Relaxed crystal structures

Ca2Fe2O5 (P-3m1), relaxed in HSE06:
{"group": "P-3m1", "cell": {"a": 3.41, "c": 11.369}, "sites": [["O", "1a", 0, 0, 0], ["Ca", "2d", "1/3", "2/3", 0.1219], ["O", "2d", "2/3", "1/3", 0.2297], ["Fe", "2d", "2/3", "1/3", 0.3869], ["O", "2d", "1/3", "2/3", 0.42]]}

Ca2Fe2O5 (R-3m), relaxed in r2SCAN+U:
{"group": "R-3m", "cell": {"a": 3.399, "c": 34.382}, "sites": [["O", "3a", 0, 0, 0], ["Ca", "6c", 0, 0, 0.3737], ["O", "6c", 0, 0, 0.2569], ["Fe", "6c", 0, 0, 0.2044], ["O", "6c", 0, 0, 0.1403]]}

Ca2Fe2O5 (Pbam), relaxed in r2SCAN+U:
{"group": "Pbam", "cell": {"a": 5.365, "b": 10.072, "c": 3.967}, "sites": [["Ca", "4g", 0.2767, 0.3833, 0], ["Fe", "4h", 0.2531, 0.1386, 0.5], ["O", "2b", 0, 0, 0.5], ["O", "4g", 0.2792, 0.1168, 0], ["O", "4h", 0.0982, 0.3061, 0.5]]}

Ca2Fe2O5 (Cmc21), relaxed in r2SCAN+U:
{"group": "Cmc2_1", "cell": {"a": 3.108, "b": 10.145, "c": 13.27}, "sites": [["Ca", "4a", 0, 0.0215, 0], ["Ca", "4a", 0, 0.2253, 0.3516], ["Fe", "4a", 0, 0.2366, 0.6295], ["Fe", "4a", 0, 0.4914, 0.2388], ["O", "4a", 0, 0.1233, 0.1868], ["O", "4a", 0, 0.1404, 0.7687], ["O", "4a", 0, 0.316, 0.5039], ["O", "4a", 0, 0.3922, 0.1045], ["O", "4a", 0, 0.4376, 0.8728]]}

Y2Mg2O5 (Pnnm), relaxed in r2SCAN+U:
{"group": "Pnnm", "cell": {"a": 5.38, "b": 12.89, "c": 3.402}, "sites": [["Y", "4g", 0.1893, 0.1695, 0], ["Mg", "4g", 0.2512, 0.4525, 0], ["O", "2a", 0, 0, 0], ["O", "4g", 0.0973, 0.5979, 0], ["O", "4g", 0.4149, 0.3122, 0]]}

Ca2Fe2O5 (R-3m), relaxed in r2SCAN+U:
{"group": "R-3m", "cell": {"a": 3.399, "c": 68.778}, "sites": [["Ca", "3a", 0, 0, 0], ["Ca", "3b", 0, 0, 0.5], ["Ca", "6c", 0, 0, 0.1264], ["Fe", "6c", 0, 0, 0.289], ["Fe", "6c", 0, 0, 0.4155], ["O", "6c", 0, 0, 0.3152], ["O", "6c", 0, 0, 0.3834], ["O", "6c", 0, 0, 0.2569], ["O", "6c", 0, 0, 0.4417], ["O", "6c", 0, 0, 0.1868]]}
